Tetragonal Sc4RhIn from first principles

This crystal was built from Hf4RhIn (P4/mmm; itself a constructed crystal) by replacing Hf by Sc.

How was it computed?
The geometry is from r2SCAN (our DFT code, 500 eV cutoff) under symmetry constraints. Values from the hybrid HSE06 (our DFT code) and PBEsol (our DFT code) follow a separate relaxation.

Computing times, on virtual CPUs of a shared AMD EPYC server
Method | k-points | One run
r2SCAN (our DFT code) | 12×12×3 | 92 s on 1 CPU
PBEsol (our DFT code) | 12×12×3 | 52 s on 1 CPU
r2SCAN+SOC (VASP) | 12×12×3 | not given
r2SCAN+D3(BJ) (our DFT code) | 12×12×3 | 57 s on 1 CPU
HSE06 (our DFT code) | 10×10×3 | 56 s on 8 CPUs
PBEsol+DMFT (w2dynamics) | 12×12×4 | not given
One run is the wall time to compute the 6-atom cell from scratch, at fixed geometry with those k-points, plus any analysis of its bands, orbitals and charges, which differs between methods. DMFT's k-points and times are for primitive cells, which can have fewer atoms, and one run covers its bands and all the iterations of its loop.

r2SCAN tends to overstate a metal's moments. HSE06 tends to make a metal's bands too wide and its moments too large, so a GGA is often nearer to measurement. The density of states is a broadened average over interpolated bands, and can be 20% or more from the value at the Fermi level itself. The spins were started parallel, and another order may lie lower.

Where are the atoms?
The crystal is tetragonal (P4/mmm). Its primitive cell in POSCAR format:
Sc4RhIn
1.0
-3.3121 0 0
0 -3.3121 0
0 0 11.626
Rh In Sc
1 1 4
Direct
0 0 0
0.5 0.5 0.5
0 0 0.3267
0 0 0.6733
0.5 0.5 0.1319
0.5 0.5 0.8681

What is known of its stability?
At 0 K, r2SCAN finds no imaginary vibration at the zone centre.

What does the calculation predict?
Formation energy (eV/atom): r2SCAN gives −0.553, HSE06 gives −0.596, PBEsol gives −0.464
Spin moment per atom (μB): r2SCAN gives 0.42, HSE06 gives 0.44, PBEsol gives 0.27
Volume per atom (Å³): r2SCAN gives 21.26, HSE06 gives 21.36, PBEsol gives 20.71
Bulk modulus (GPa): PBEsol gives 75
Density of states at E_F (states/eV per atom): r2SCAN gives 0.48, HSE06 gives 0.39, PBEsol gives 1.13
Shear modulus (GPa): PBEsol gives 26

It has no band gap in r2SCAN, and the states at the Fermi level are mainly Sc d. It has none in HSE06 either. All-electron PBEsol in the program FLEUR disagrees on the spin moment per atom, giving 0.00 μB. Dynamical mean-field theory (PBEsol+DMFT in w2dynamics; U = 4.5 eV and J = 0.67 eV on Rh d) describes the paramagnet at 600 K. Such results depend on U and J. The paramagnet is a Fermi liquid. It has a mass enhancement of 1.0 and no large unscreened d moment.